Relaxed structures from a DFT study of these cases:
- interstitial C in Mo3Al (Pm-3n)
- off-center C on Al's site in Mo3Al (Pm-3n)
- off-center C on Mo's site in Mo3Al (Pm-3n)

They can include metastable forms and reference structures, such as a clean host or a free molecule. Learned potentials proposed many of the starting structures, and made any amorphous part.

A periodic cell (Al54CMo162), relaxed in r2SCAN:
217
Lattice="14.8408 0 0 0 14.8408 0 0 0 14.8408" pbc="T T T"
Al 9.908 0.003 0
Mo 12.343 1.254 0.025
Mo 12.322 3.738 0.013
Al 4.925 4.921 -0.001
Al 9.872 4.956 0.005
Al 14.809 4.994 0.015
Mo 2.462 6.176 0.012
Mo 7.408 6.181 0
Mo 12.343 6.208 0.014
Mo 12.364 8.672 0.001
Al 0.001 9.9 -0.001
Al 9.898 9.897 0
Mo 12.375 11.142 0.002
Mo 12.377 13.617 0.008
C 1.237 1.8 0.673
Mo 4.971 2.449 1.22
Mo 9.865 2.482 1.238
Mo 4.936 7.404 1.237
Mo 9.883 7.429 1.242
Mo 14.831 7.438 1.247
Mo 4.965 12.334 1.228
Mo 0.006 12.389 1.222
Mo 9.904 12.369 1.237
Mo 14.545 2.644 1.379
Mo 1.237 0.064 2.409
Mo 3.736 14.835 2.446
Mo 8.657 -0.001 2.475
Mo 13.578 0.027 2.48
Al 2.451 2.495 2.453
Al 7.406 2.474 2.47
Al 12.227 2.492 2.55
Mo 3.688 4.938 2.474
Mo 6.165 4.945 2.469
Mo 1.202 4.983 2.507
Mo 8.634 4.951 2.48
Mo 11.096 4.981 2.49
Mo 13.557 5.009 2.517
Al 2.466 7.429 2.479
Al 7.41 7.42 2.474
Al 12.353 7.455 2.485
Mo 1.237 9.905 2.471
Mo 3.71 9.891 2.471
Mo 6.183 9.888 2.473
Mo 8.656 9.893 2.474
Mo 11.128 9.908 2.475
Mo 13.605 9.914 2.473
Al 2.479 12.379 2.462
Al 7.429 12.36 2.471
Al 12.375 12.378 2.475
Mo 6.197 14.832 2.476
Mo 11.117 14.838 2.483
Mo 4.938 2.466 3.697
Mo 9.846 2.481 3.732
Mo 4.938 7.416 3.711
Mo 9.881 7.429 3.717
Mo 14.833 7.444 3.722
Mo 0.007 12.395 3.697
Mo 4.95 12.364 3.699
Mo 9.896 12.37 3.712
Mo 14.777 2.51 3.789
Al 14.835 0.011 4.936
Mo 7.41 1.236 4.945
Mo 2.467 1.251 4.925
Mo 2.456 3.715 4.943
Mo 7.405 3.712 4.948
Al 4.934 4.944 4.943
Mo 2.465 6.19 4.949
Mo 7.408 6.185 4.949
Mo 2.468 8.663 4.948
Mo 7.416 8.658 4.947
Al -0.001 9.914 4.944
Al 4.944 9.892 4.943
Al 9.891 9.899 4.948
Mo 2.475 11.139 4.936
Mo 7.418 11.129 4.945
Mo 12.367 11.142 4.948
Mo 2.466 13.617 4.919
Mo 7.418 13.602 4.944
Al 4.94 14.839 4.936
Al 9.885 0.002 4.954
Mo 12.349 1.245 4.98
Mo 12.346 3.731 4.984
Al 9.876 4.954 4.959
Al 14.822 4.975 4.977
Mo 12.346 6.203 4.968
Mo 12.364 8.672 4.957
Mo 12.365 13.615 4.951
Mo 4.939 2.472 6.172
Mo 9.884 2.477 6.198
Mo 14.828 2.484 6.216
Mo 4.943 7.419 6.183
Mo 9.887 7.428 6.19
Mo 14.835 7.437 6.193
Mo -0.001 12.378 6.175
Mo 4.948 12.367 6.173
Mo 9.896 12.369 6.185
Mo 1.236 0.002 7.409
Mo 3.71 0.001 7.4
Mo 8.658 0 7.421
Mo 11.131 0.001 7.426
Mo 13.604 0.002 7.423
Al 2.473 2.474 7.414
Al 7.416 2.473 7.417
Al 12.36 2.477 7.447
Mo 3.707 4.947 7.42
Mo 6.179 4.947 7.418
Mo 8.651 4.948 7.427
Mo 1.234 4.95 7.43
Mo 11.124 4.953 7.433
Mo 13.598 4.953 7.441
Al 2.471 7.422 7.421
Al 7.416 7.421 7.42
Al 12.364 7.427 7.432
Mo 1.237 9.898 7.416
Mo 3.71 9.894 7.415
Mo 6.184 9.893 7.416
Mo 8.657 9.894 7.42
Mo 11.131 9.898 7.422
Mo 13.604 9.899 7.42
Al 2.474 12.37 7.4
Al 7.423 12.366 7.415
Al 12.37 12.371 7.422
Mo 6.186 14.839 7.406
Mo 4.951 2.472 8.642
Mo 4.95 12.357 8.643
Mo 0.003 2.476 8.673
Mo 9.891 2.475 8.665
Mo 0 7.422 8.664
Mo 4.945 7.415 8.656
Mo 9.891 7.422 8.661
Mo 0.006 12.366 8.651
Mo 9.899 12.367 8.656
Al 9.905 -0.001 9.894
Mo 2.484 1.226 9.876
Mo 7.431 1.232 9.885
Mo 12.378 1.237 9.911
Mo 2.477 3.706 9.892
Mo 7.424 3.709 9.89
Mo 12.374 3.71 9.913
Al 0.004 4.946 9.908
Al 4.948 4.941 9.891
Al 9.896 4.948 9.9
Mo 2.475 6.179 9.895
Mo 7.421 6.181 9.892
Mo 12.37 6.185 9.904
Mo 2.474 8.65 9.892
Mo 7.423 8.653 9.893
Mo 12.369 8.659 9.899
Al 0.002 9.893 9.892
Al 4.951 9.882 9.887
Al 9.898 9.894 9.893
Mo 2.479 11.121 9.877
Mo 7.427 11.124 9.886
Mo 12.371 11.132 9.896
Mo 2.481 13.592 9.87
Mo 7.433 13.597 9.885
Mo 12.376 13.604 9.899
Al 0.008 14.835 9.886
Al 4.962 14.829 9.859
Mo 0.011 2.461 11.139
Mo 4.971 2.46 11.106
Mo 9.906 2.474 11.133
Mo 4.945 7.41 11.129
Mo 9.894 7.422 11.133
Mo 14.839 7.419 11.135
Mo 4.969 12.346 11.112
Mo 0.009 12.365 11.124
Mo 9.906 12.365 11.129
Al 2.505 2.459 12.32
Al 2.492 12.337 12.339
Mo 1.271 14.807 12.331
Mo 3.757 14.797 12.305
Mo 6.218 14.824 12.333
Mo 11.149 0.004 12.37
Mo 13.626 -0.001 12.377
Al 7.442 2.468 12.358
Al 12.39 2.474 12.393
Mo 1.237 4.935 12.379
Mo 3.713 4.935 12.374
Mo 6.185 4.941 12.364
Mo 8.657 4.948 12.367
Mo 13.601 4.94 12.379
Mo 11.129 4.95 12.373
Al 2.469 7.407 12.368
Al 7.418 7.414 12.366
Al 12.366 7.423 12.373
Mo 1.239 9.884 12.364
Mo 3.717 9.873 12.362
Mo 6.19 9.881 12.361
Mo 8.663 9.887 12.366
Mo 11.135 9.897 12.368
Mo 13.607 9.895 12.367
Al 7.439 12.355 12.36
Al 12.38 12.371 12.37
Mo 8.681 14.834 12.363
Mo 0.046 2.496 13.634
Mo 4.992 2.46 13.576
Mo 9.896 2.477 13.603
Mo 4.94 7.402 13.604
Mo 9.89 7.424 13.605
Mo 14.837 7.423 13.608
Mo 4.968 12.33 13.584
Mo 0.017 12.371 13.599
Mo 9.909 12.366 13.602
Mo 2.769 1.095 14.67
Al 0.023 0.02 14.819
Mo 7.449 1.235 14.832
Mo 2.427 3.681 14.818
Mo 7.418 3.711 14.837
Mo 2.471 8.641 14.838
Mo 7.423 8.65 14.839
Al 4.954 9.867 14.837
Mo 2.486 11.098 14.831
Mo 7.43 11.117 14.837
Mo 2.537 13.525 14.804
Mo 7.468 13.583 14.834
Al 5.087 14.765 14.822

A periodic cell (Al53CMo162), relaxed in r2SCAN:
216
Lattice="14.8408 0 0 0 14.8408 0 0 0 14.8408" pbc="T T T"
Al 4.925 0.003 0
Al 9.921 -0.001 0.005
Mo 7.419 1.232 0.002
Mo 12.394 1.236 0.016
Mo 2.47 3.705 -0.001
Mo 7.416 3.707 0.001
Mo 12.357 3.711 0.003
Al 4.945 4.945 0
Al 9.89 4.948 0.002
Al 14.836 4.92 -0.001
Mo 2.469 6.178 0.002
Mo 7.419 6.183 0.001
Mo 12.367 6.184 0.004
Mo 7.424 8.659 0
Mo 12.374 8.664 0
Al 0 9.916 0.003
Al 9.901 9.899 0
Mo 7.426 11.134 0
Mo 7.421 13.609 0.001
Mo 12.427 13.636 0.004
Mo 14.825 2.447 1.236
Mo 4.933 2.468 1.234
Mo 9.894 2.472 1.239
Mo 4.947 7.419 1.236
Mo 9.894 7.424 1.237
Mo 14.839 7.422 1.232
Mo 0.008 12.446 1.23
Mo 4.946 12.367 1.234
Mo 9.906 12.375 1.237
Mo 1.205 0.004 2.414
Mo 13.605 0.016 2.447
Mo 6.176 0 2.467
Mo 8.657 0.004 2.474
Mo 11.13 0.003 2.484
Al 2.465 2.47 2.465
Al 7.415 2.472 2.473
Al 12.361 2.48 2.48
Mo 1.232 4.946 2.471
Mo 3.706 4.944 2.474
Mo 6.18 4.945 2.473
Mo 8.654 4.947 2.475
Mo 13.602 4.947 2.472
Mo 11.128 4.951 2.475
Al 2.472 7.421 2.472
Al 7.42 7.421 2.473
Al 12.368 7.426 2.472
Mo 1.235 9.903 2.469
Mo 3.71 9.896 2.471
Mo 6.184 9.896 2.472
Mo 8.659 9.897 2.472
Mo 11.133 9.902 2.473
Mo 13.607 9.908 2.468
Al 2.474 12.367 2.462
Al 7.424 12.371 2.473
Al 12.376 12.376 2.47
Mo 3.692 14.837 2.466
Mo 4.939 2.473 3.708
Mo 9.89 2.475 3.713
Mo 14.838 2.484 3.711
Mo -0.001 7.425 3.707
Mo 4.946 7.42 3.709
Mo 9.894 7.423 3.71
Mo 0.001 12.37 3.705
Mo 4.944 12.367 3.706
Mo 9.898 12.371 3.711
Al 0.001 0.005 4.92
Al 4.942 0 4.94
Mo 2.465 1.237 4.935
Mo 7.417 1.237 4.947
Mo 12.368 1.239 4.947
Mo 2.47 3.711 4.943
Mo 7.418 3.71 4.947
Al 4.944 4.947 4.947
Al 9.892 4.948 4.948
Al 14.839 4.951 4.948
Mo 2.471 6.184 4.946
Mo 7.419 6.184 4.946
Mo 12.366 6.187 4.947
Mo 2.472 8.659 4.944
Mo 7.42 8.658 4.946
Mo 12.368 8.661 4.945
Al 0 9.896 4.945
Al 4.947 9.894 4.945
Al 9.894 9.896 4.947
Mo 2.473 11.133 4.94
Mo 7.42 11.132 4.945
Mo 12.367 11.135 4.944
Mo 2.466 13.607 4.933
Mo 7.418 13.606 4.946
Mo 12.37 13.609 4.946
Al 9.893 0.002 4.951
Mo 12.366 3.713 4.951
Mo 4.944 2.472 6.182
Mo 9.894 2.475 6.187
Mo 14.837 2.474 6.184
Mo -0.001 7.422 6.183
Mo 4.946 7.42 6.183
Mo 9.895 7.422 6.184
Mo 4.947 12.368 6.18
Mo 9.895 12.369 6.184
Mo 14.839 12.371 6.178
Mo 1.231 0.001 7.42
Mo 3.707 0 7.415
Mo 6.182 0 7.417
Mo 8.658 0.001 7.422
Mo 11.134 0.001 7.425
Mo 13.609 0.002 7.422
Al 2.47 2.473 7.416
Al 7.419 2.473 7.421
Al 12.368 2.473 7.426
Mo 1.235 4.946 7.423
Mo 3.709 4.945 7.421
Mo 6.183 4.946 7.421
Mo 8.657 4.946 7.422
Mo 11.131 4.947 7.423
Mo 13.604 4.947 7.424
Al 2.473 7.42 7.419
Al 7.421 7.42 7.42
Al 12.368 7.421 7.421
Mo 1.237 9.894 7.417
Mo 3.711 9.894 7.418
Mo 6.184 9.894 7.419
Mo 8.658 9.895 7.42
Mo 11.132 9.895 7.42
Mo 13.605 9.894 7.419
Al 2.474 12.368 7.411
Al 7.422 12.368 7.42
Al 12.368 12.369 7.421
Mo 0 2.467 8.664
Mo 4.945 2.472 8.657
Mo 9.895 2.473 8.661
Mo 0 7.417 8.659
Mo 4.947 7.419 8.656
Mo 9.894 7.421 8.658
Mo 0.002 12.37 8.651
Mo 4.948 12.366 8.655
Mo 9.897 12.369 8.659
Al 9.895 0 9.896
Al 14.838 0 9.916
Mo 2.474 1.234 9.895
Mo 7.422 1.236 9.894
Mo 12.373 1.234 9.908
Mo 2.473 3.706 9.897
Mo 7.42 3.709 9.895
Mo 12.367 3.708 9.902
Al 0 4.94 9.899
Al 4.947 4.945 9.894
Al 9.894 4.947 9.896
Mo 2.473 6.18 9.894
Mo 7.421 6.183 9.895
Mo 12.368 6.182 9.897
Mo 2.474 8.655 9.893
Mo 7.422 8.656 9.894
Mo 12.369 8.657 9.896
Al 0.002 9.891 9.891
Al 4.949 9.891 9.891
Al 9.896 9.894 9.894
Mo 2.476 11.129 9.888
Mo 7.423 11.13 9.894
Mo 12.37 11.131 9.896
Mo 2.476 13.602 9.889
Mo 7.423 13.604 9.894
Mo 12.372 13.606 9.903
Al 4.949 14.839 9.891
Mo 0.004 2.466 11.149
Mo 4.945 2.471 11.131
Mo 9.896 2.474 11.135
Mo 0 7.415 11.134
Mo 4.947 7.418 11.13
Mo 9.895 7.421 11.132
Mo 0.007 12.365 11.122
Mo 4.953 12.365 11.129
Mo 9.901 12.368 11.133
Mo 8.663 0.002 12.371
Mo 11.136 -0.001 12.37
Al 2.474 2.462 12.367
Al 7.42 2.472 12.369
Al 12.37 2.465 12.376
Mo 1.234 4.933 12.374
Mo 3.708 4.94 12.368
Mo 6.181 4.944 12.369
Mo 8.657 4.946 12.369
Mo 11.13 4.943 12.371
Mo 13.604 4.935 12.375
Al 2.472 7.411 12.367
Al 7.421 7.419 12.368
Al 12.368 7.416 12.371
Mo 1.239 9.889 12.365
Mo 3.712 9.888 12.365
Mo 6.185 9.893 12.366
Mo 8.661 9.894 12.368
Mo 11.134 9.897 12.367
Mo 13.606 9.895 12.367
Al 2.488 12.353 12.353
Al 7.43 12.367 12.368
Al 12.379 12.367 12.367
Mo 1.242 14.829 12.397
Mo 3.718 14.833 12.365
Mo 6.19 14.838 12.37
Mo 13.611 14.833 12.446
Mo 14.836 2.414 13.636
Mo 4.938 2.469 13.606
Mo 9.895 2.471 13.609
Mo 4.947 7.417 13.604
Mo 9.895 7.423 13.606
Mo 14.839 7.42 13.609
Mo 0.012 12.397 13.598
Mo 4.951 12.365 13.602
Mo 9.908 12.374 13.607
C 0.438 14.403 14.403
Mo 2.395 1.23 14.833
Mo 2.471 8.651 14.838
Al 4.95 9.891 14.839
Mo 2.476 11.122 14.833
Mo 12.375 11.149 14.837
Mo 2.444 13.598 14.829

A periodic cell (Al53CMo162), relaxed in r2SCAN:
216
Lattice="14.8408 0 0 0 14.8408 0 0 0 14.8408" pbc="T T T"
Mo 2.347 1.196 0.013
Mo 7.42 1.229 -0.001
Mo 12.493 1.196 0.013
Mo 2.464 3.701 0.01
Mo 7.42 3.702 -0.001
Mo 12.377 3.701 0.01
Al 4.944 4.944 0.002
Al 9.897 4.944 0.002
Mo 2.472 6.185 0.003
Mo 7.42 6.18 0.001
Mo 12.369 6.185 0.003
Mo 7.42 8.657 -0.001
Mo 7.42 11.135 -0.001
C 0 0.599 0.461
Mo 4.937 2.47 1.236
Mo 9.904 2.47 1.236
Mo 0 7.424 1.235
Mo 4.948 7.421 1.236
Mo 9.893 7.421 1.236
Mo 0 12.395 1.204
Mo 4.941 12.374 1.231
Mo 9.9 12.374 1.231
Mo 0 2.543 1.277
Mo 1.229 0.029 2.391
Mo 13.612 0.029 2.391
Mo 3.709 0.006 2.471
Mo 6.18 0.001 2.466
Mo 8.661 0.001 2.466
Mo 11.132 0.006 2.471
Al 2.475 2.489 2.482
Al 7.42 2.472 2.471
Al 12.366 2.489 2.482
Mo 6.183 4.946 2.474
Mo 8.658 4.946 2.474
Mo 1.24 4.962 2.482
Mo 3.708 4.952 2.478
Mo 11.132 4.952 2.478
Mo 13.601 4.962 2.482
Al 2.474 7.433 2.474
Al 7.42 7.422 2.473
Al 12.367 7.433 2.474
Mo 1.236 9.908 2.466
Mo 3.71 9.901 2.47
Mo 6.183 9.897 2.472
Mo 8.658 9.897 2.472
Mo 11.131 9.901 2.47
Mo 13.604 9.908 2.466
Al 2.469 12.384 2.466
Al 7.42 12.37 2.47
Al 12.372 12.384 2.466
Mo 0 2.484 3.735
Mo 4.946 2.475 3.71
Mo 9.895 2.475 3.71
Mo 0 7.433 3.712
Mo 4.947 7.422 3.711
Mo 9.894 7.422 3.711
Mo 0 12.377 3.686
Mo 4.944 12.37 3.705
Mo 9.897 12.37 3.705
Al 0 0 4.917
Al 4.947 0.001 4.944
Al 9.894 0.001 4.944
Mo 2.472 1.238 4.942
Mo 7.42 1.237 4.945
Mo 12.369 1.238 4.942
Mo 7.42 3.71 4.947
Al 4.948 4.949 4.949
Al 9.893 4.949 4.949
Mo 2.475 6.187 4.95
Mo 7.42 6.184 4.947
Mo 12.366 6.187 4.95
Mo 2.473 8.662 4.947
Mo 7.42 8.658 4.945
Mo 12.368 8.662 4.947
Al 0 9.906 4.941
Al 4.947 9.896 4.945
Al 9.894 9.896 4.945
Mo 2.473 11.136 4.938
Mo 7.42 11.132 4.945
Mo 12.367 11.136 4.938
Mo 2.47 13.609 4.936
Mo 7.42 13.605 4.944
Mo 12.371 13.609 4.936
Mo 2.473 3.714 4.952
Mo 12.368 3.714 4.952
Al 0 4.957 4.955
Mo 0 2.473 6.199
Mo 4.946 2.473 6.183
Mo 9.895 2.473 6.183
Mo 0 7.427 6.184
Mo 4.947 7.422 6.184
Mo 9.894 7.422 6.184
Mo 0 12.377 6.173
Mo 4.945 12.37 6.18
Mo 9.896 12.37 6.18
Mo 3.706 -0.001 7.419
Mo 6.182 0 7.42
Mo 8.658 0 7.42
Mo 11.134 -0.001 7.419
Al 2.474 2.472 7.426
Al 7.42 2.472 7.421
Al 12.366 2.472 7.426
Mo 1.237 4.947 7.426
Mo 3.71 4.946 7.423
Mo 6.184 4.946 7.422
Mo 8.657 4.946 7.422
Mo 11.131 4.946 7.423
Mo 13.604 4.947 7.426
Al 2.474 7.421 7.422
Al 7.42 7.42 7.421
Al 12.367 7.421 7.422
Mo 1.236 9.896 7.417
Mo 3.71 9.896 7.418
Mo 6.183 9.895 7.419
Mo 8.657 9.895 7.419
Mo 11.131 9.896 7.418
Mo 13.604 9.896 7.417
Al 2.471 12.368 7.417
Al 7.42 12.368 7.419
Al 12.37 12.368 7.417
Mo 1.231 14.839 7.418
Mo 13.609 14.839 7.418
Mo 0 2.468 8.666
Mo 4.946 2.471 8.66
Mo 9.895 2.471 8.66
Mo 0 7.419 8.658
Mo 4.947 7.419 8.658
Mo 9.894 7.419 8.658
Mo 0 12.366 8.654
Mo 4.945 12.367 8.655
Mo 9.895 12.367 8.655
Mo 2.469 1.232 9.902
Mo 7.42 1.234 9.895
Mo 12.372 1.232 9.902
Mo 2.473 3.705 9.902
Mo 7.42 3.707 9.896
Mo 12.368 3.705 9.902
Al 0 4.942 9.897
Al 4.947 4.944 9.896
Al 9.894 4.944 9.896
Mo 2.473 6.179 9.896
Mo 7.42 6.181 9.895
Mo 12.368 6.179 9.896
Mo 2.474 8.654 9.893
Mo 7.42 8.656 9.895
Mo 12.367 8.654 9.893
Al 0 9.889 9.89
Al 4.947 9.893 9.892
Al 9.894 9.893 9.892
Mo 2.473 11.127 9.891
Mo 7.42 11.13 9.893
Mo 12.368 11.127 9.891
Mo 2.469 13.601 9.898
Mo 7.42 13.603 9.894
Mo 12.372 13.601 9.898
Al 0 14.833 9.92
Al 4.945 14.838 9.895
Al 9.896 14.838 9.895
Mo 0 2.465 11.141
Mo 4.941 2.469 11.133
Mo 9.9 2.469 11.133
Mo 0 7.415 11.132
Mo 4.947 7.417 11.131
Mo 9.894 7.417 11.131
Mo 0 12.352 11.129
Mo 4.946 12.366 11.13
Mo 9.895 12.366 11.13
Al 2.467 2.465 12.384
Al 7.42 2.467 12.369
Al 12.373 2.465 12.384
Mo 1.235 4.935 12.371
Mo 3.708 4.939 12.369
Mo 6.182 4.941 12.37
Mo 8.658 4.941 12.37
Mo 11.133 4.939 12.369
Mo 13.606 4.935 12.371
Al 2.473 7.415 12.368
Al 7.42 7.417 12.368
Al 12.367 7.415 12.368
Mo 1.236 9.888 12.365
Mo 3.71 9.89 12.365
Mo 6.184 9.894 12.366
Mo 8.657 9.894 12.366
Mo 11.13 9.89 12.365
Mo 13.604 9.888 12.365
Al 2.471 12.359 12.362
Al 7.42 12.368 12.367
Al 12.369 12.359 12.362
Mo 1.219 14.822 12.41
Mo 3.697 14.838 12.364
Mo 6.179 14.838 12.373
Mo 8.662 14.838 12.373
Mo 11.144 14.838 12.364
Mo 13.621 14.822 12.41
Mo 0 2.421 13.616
Mo 4.936 2.468 13.607
Mo 9.905 2.468 13.607
Mo 0 7.421 13.606
Mo 4.947 7.418 13.604
Mo 9.893 7.418 13.604
Mo 0 12.378 13.607
Mo 4.938 12.373 13.604
Mo 9.903 12.373 13.604
Al 4.904 0.007 14.837
Al 9.937 0.007 14.837
Al 0 4.956 14.83
Mo 2.475 8.658 14.837
Mo 12.366 8.658 14.837
Al 0 9.909 14.838
Al 4.95 9.894 14.838
Al 9.891 9.894 14.838
Mo 2.479 11.126 14.839
Mo 12.362 11.126 14.839
Mo 2.43 13.588 14.826
Mo 7.42 13.612 14.838
Mo 12.411 13.588 14.826

A periodic cell (Al54CMo161), relaxed in r2SCAN:
216
Lattice="14.8408 0 0 0 14.8408 0 0 0 14.8408" pbc="T T T"
Al 4.952 0 0.011
Al 9.915 0.002 0.013
Mo 7.422 1.236 0.006
Mo 12.413 1.224 0.022
Mo 7.425 3.708 0.004
Mo 12.386 3.701 0.013
Al 0.008 4.924 0.011
Al 9.9 4.942 0.004
Mo 2.474 6.179 0.002
Mo 7.424 6.184 -0.001
Mo 12.372 6.177 0.003
Mo 12.366 8.652 0.002
Al 0 9.882 0.001
Al 9.895 9.895 0.001
Mo 7.422 11.133 0.003
Mo 12.37 11.127 0.005
Mo 7.421 13.606 0.008
Mo 12.393 13.601 0.006
Mo 0.018 2.438 1.245
Mo 4.929 2.479 1.231
Mo 9.913 2.468 1.243
Mo 0 7.411 1.236
Mo 4.949 7.421 1.235
Mo 9.894 7.418 1.238
Mo 14.819 12.33 1.237
Mo 4.923 12.37 1.232
Mo 9.902 12.375 1.239
Al 2.447 2.465 2.442
Mo 6.108 0.002 2.468
Mo 8.668 0.001 2.469
Mo 13.879 0.034 2.454
Al 12.394 2.445 2.49
Al 7.412 2.459 2.472
Mo 3.709 4.948 2.475
Mo 6.181 4.942 2.473
Mo 8.654 4.94 2.473
Mo 11.13 4.937 2.479
Mo 13.601 4.948 2.478
Mo 1.234 4.953 2.486
Al 2.476 7.421 2.471
Al 7.42 7.422 2.472
Al 12.365 7.419 2.476
Mo 1.235 9.879 2.473
Mo 3.705 9.902 2.47
Mo 6.181 9.9 2.471
Mo 8.653 9.903 2.472
Mo 11.13 9.899 2.475
Mo 13.601 9.892 2.474
Al 2.419 12.38 2.456
Al 7.406 12.384 2.472
Al 12.379 12.395 2.472
Mo 3.542 14.812 2.456
Mo 11.19 14.838 2.48
C 0.953 0.91 3.048
Mo 4.911 2.479 3.697
Mo 9.902 2.472 3.71
Mo 4.947 7.42 3.708
Mo 9.891 7.422 3.711
Mo 14.838 7.421 3.711
Mo 14.818 12.295 3.713
Mo 4.916 12.371 3.701
Mo 9.899 12.372 3.708
Mo 14.827 2.575 3.774
Al 4.916 0.011 4.914
Al 9.9 0 4.933
Mo 2.411 1.24 4.884
Mo 7.409 1.236 4.936
Mo 7.412 3.707 4.94
Al 4.946 4.949 4.946
Al 9.884 4.948 4.95
Mo 2.474 6.19 4.95
Mo 7.417 6.185 4.946
Mo 2.473 8.655 4.948
Mo 7.418 8.659 4.946
Mo 12.36 8.659 4.95
Al 4.946 9.897 4.944
Al 9.889 9.897 4.947
Mo 2.466 11.119 4.937
Mo 7.417 11.136 4.94
Mo 12.363 11.132 4.941
Mo 7.404 13.61 4.934
Mo 12.392 13.608 4.941
Al 0.025 14.821 4.917
Mo 12.385 1.244 4.956
Mo 2.468 3.727 4.95
Mo 12.354 3.721 4.962
Al 14.833 4.99 4.977
Mo 12.356 6.189 4.956
Al 14.835 9.878 4.952
Mo 2.491 13.57 4.954
Mo 4.934 2.472 6.173
Mo 9.89 2.47 6.183
Mo 14.831 2.494 6.223
Mo 4.946 7.423 6.184
Mo 9.89 7.422 6.186
Mo 14.837 7.429 6.194
Mo 0 12.365 6.182
Mo 4.938 12.376 6.173
Mo 9.893 12.374 6.181
Mo 1.231 0.001 7.408
Mo 3.702 0.005 7.398
Mo 6.177 0 7.403
Mo 8.656 0.001 7.412
Mo 11.131 0.001 7.412
Mo 13.606 0.001 7.409
Al 2.472 2.474 7.408
Al 7.414 2.472 7.414
Al 12.358 2.476 7.433
Mo 3.708 4.949 7.42
Mo 6.181 4.946 7.418
Mo 8.653 4.946 7.422
Mo 1.235 4.953 7.434
Mo 11.125 4.951 7.426
Mo 13.598 4.951 7.436
Al 2.473 7.423 7.424
Al 7.418 7.421 7.42
Al 12.364 7.423 7.427
Mo 1.235 9.894 7.42
Mo 3.709 9.895 7.418
Mo 6.183 9.898 7.416
Mo 8.655 9.897 7.419
Mo 11.129 9.897 7.42
Mo 13.601 9.894 7.424
Al 2.47 12.367 7.415
Al 7.418 12.37 7.414
Al 12.367 12.369 7.416
Mo 4.945 2.477 8.648
Mo 4.946 12.369 8.648
Mo -0.001 2.477 8.672
Mo 9.889 2.473 8.659
Mo 4.948 7.421 8.656
Mo 9.891 7.421 8.659
Mo 14.839 7.422 8.664
Mo -0.001 12.365 8.652
Mo 9.893 12.368 8.656
Al 4.946 0.001 9.879
Al 9.895 0 9.893
Mo 2.474 1.237 9.881
Mo 7.422 1.236 9.889
Mo 12.367 1.234 9.898
Mo 2.476 3.712 9.889
Mo 7.422 3.709 9.892
Mo 12.368 3.71 9.906
Al 0.001 4.948 9.905
Al 4.949 4.948 9.891
Al 9.894 4.946 9.899
Mo 2.475 6.184 9.895
Mo 7.421 6.183 9.894
Mo 12.366 6.183 9.9
Mo 2.475 8.658 9.895
Mo 7.421 8.659 9.893
Mo 12.366 8.657 9.898
Al 0 9.892 9.895
Al 4.948 9.895 9.891
Al 9.894 9.895 9.894
Mo 2.474 11.129 9.888
Mo 7.422 11.132 9.891
Mo 12.368 11.13 9.894
Mo 2.473 13.603 9.88
Mo 7.422 13.606 9.89
Mo 12.366 13.602 9.893
Al 14.838 14.836 9.885
Mo 0.001 2.47 11.134
Mo 4.955 2.472 11.122
Mo 9.899 2.472 11.134
Mo 0 7.419 11.135
Mo 4.949 7.421 11.129
Mo 9.895 7.42 11.133
Mo 0.001 12.363 11.128
Mo 4.952 12.369 11.123
Mo 9.896 12.367 11.131
Al 2.483 2.472 12.348
Mo 1.246 14.835 12.342
Mo 6.189 0 12.363
Mo 8.664 -0.001 12.374
Al 7.428 2.472 12.368
Al 12.377 2.466 12.381
Mo 1.241 4.94 12.374
Mo 3.715 4.947 12.365
Mo 6.187 4.945 12.366
Mo 8.661 4.945 12.371
Mo 11.135 4.94 12.375
Mo 13.609 4.942 12.375
Al 2.475 7.417 12.367
Al 7.421 7.42 12.367
Al 12.367 7.416 12.371
Mo 1.238 9.89 12.367
Mo 3.712 9.891 12.364
Mo 6.185 9.896 12.367
Mo 8.659 9.895 12.369
Mo 11.132 9.894 12.369
Mo 13.605 9.89 12.368
Al 2.478 12.362 12.354
Al 7.424 12.368 12.368
Al 12.371 12.366 12.371
Mo 3.717 14.839 12.354
Mo 11.139 14.838 12.372
Mo 13.615 14.836 12.373
Mo 0.025 2.457 13.604
Mo 4.952 2.471 13.596
Mo 9.904 2.468 13.61
Mo 0.001 7.411 13.606
Mo 4.948 7.421 13.602
Mo 9.894 7.419 13.606
Mo 0.009 12.357 13.597
Mo 4.95 12.369 13.598
Mo 9.897 12.371 13.607
Mo 2.516 1.234 14.778
Mo 2.487 3.709 14.833
Al 4.952 4.948 14.838
Mo 2.475 8.654 14.838
Mo 7.422 8.657 14.839
Al 4.947 9.896 14.838
Mo 2.47 11.125 14.838
Mo 2.512 13.6 14.793
Al 0.061 14.803 14.822
